Relaxed point defects in BiInO3 (Pna21)

Each is one defect in a periodic cell, named by the atoms that it adds and removes. Nearby atoms may have rearranged, and its site needn't be the most stable one. Unless it was free, the lattice is the bulk crystal's, which may come from another functional.

One Bi vacancy (Bi15In16O48, net moment 1 μB), relaxed in r2SCAN:
79
Lattice="0 -11.2503 0 5.9649 -5.6251 -8.4347 0 11.2503 16.8694" pbc="T T T"
In 5.936 -14.157 -6.539
O 3.61 -6.142 -4.598
Bi 5.525 -11.283 -4.228
Bi 5.648 -5.622 -4.083
O 4.403 -4.04 -3.117
O 4.175 -9.535 -2.908
O 4.888 -12.164 -2.299
O 2.019 -7.462 -2.337
O 5.011 -6.582 -2.255
In 2.993 -5.577 -2.334
O 1.992 -1.932 -2.301
In 2.874 -11.251 -2.21
O 5.655 -9.102 -0.284
O 2.741 -5.019 -0.295
O 5.721 -3.394 -0.316
O 2.66 -10.587 -0.207
Bi 3.32 -8.518 0.004
Bi 0.322 -5.641 0.074
Bi 3.349 -2.82 0.112
O 4.711 -1.106 1.243
O 1.726 -7.451 1.276
O 4.767 -6.755 1.266
O 1.922 -1.886 1.502
In 5.942 -8.464 1.843
In 2.99 -5.679 1.835
In 0.007 -2.691 1.788
O 1.001 -4.699 1.932
In 2.786 -0.004 1.868
O 3.89 -9.387 1.958
O 4.048 -3.782 1.951
O 0.728 0.822 2.667
O 0.257 -7.755 3.928
O 3.29 -6.261 3.87
O 0.28 -2.007 3.909
O 3.252 -0.649 3.914
Bi 2.643 -2.779 4.115
Bi 2.637 -8.368 4.199
Bi 5.583 -5.652 4.202
Bi 5.602 0.006 4.189
O 4.25 -3.94 5.309
O 1.191 -4.541 5.371
O 4.204 1.722 5.405
O 1.165 1.008 5.514
O 4.959 -6.562 6.035
In 2.99 -5.579 6.075
In 0.041 -2.87 6.129
In 5.95 -2.804 6.072
O 5.012 -0.875 6.102
In 3.02 -0.018 6.09
In 5.956 2.814 6.135
In 0.006 2.868 6.097
O 1.991 3.763 6.122
O 2.08 -1.992 6.184
O 2.686 -4.861 8.066
O 5.503 -3.149 8.098
O 2.668 0.464 8.11
O 5.691 2.125 8.121
Bi 0.38 0.085 8.419
Bi 3.372 -2.814 8.451
Bi 3.373 2.84 8.495
Bi 0.33 5.604 8.491
O 4.591 4.364 9.487
O 1.75 3.982 9.636
O 1.792 -1.765 9.65
O 4.729 -1.094 9.754
In 3.085 5.624 10.239
O 3.929 -3.688 10.339
In 2.986 0.006 10.299
O 1.021 0.941 10.325
In 0.043 2.844 10.331
O 4.001 1.868 10.364
O 1.014 6.524 10.351
O 0.349 -2.238 12.299
O 0.3 3.484 12.336
O 3.134 -0.565 12.358
Bi 2.548 -2.71 12.611
Bi 2.661 2.759 12.737
O 1.3 1.224 13.797
O 1.272 6.742 13.818
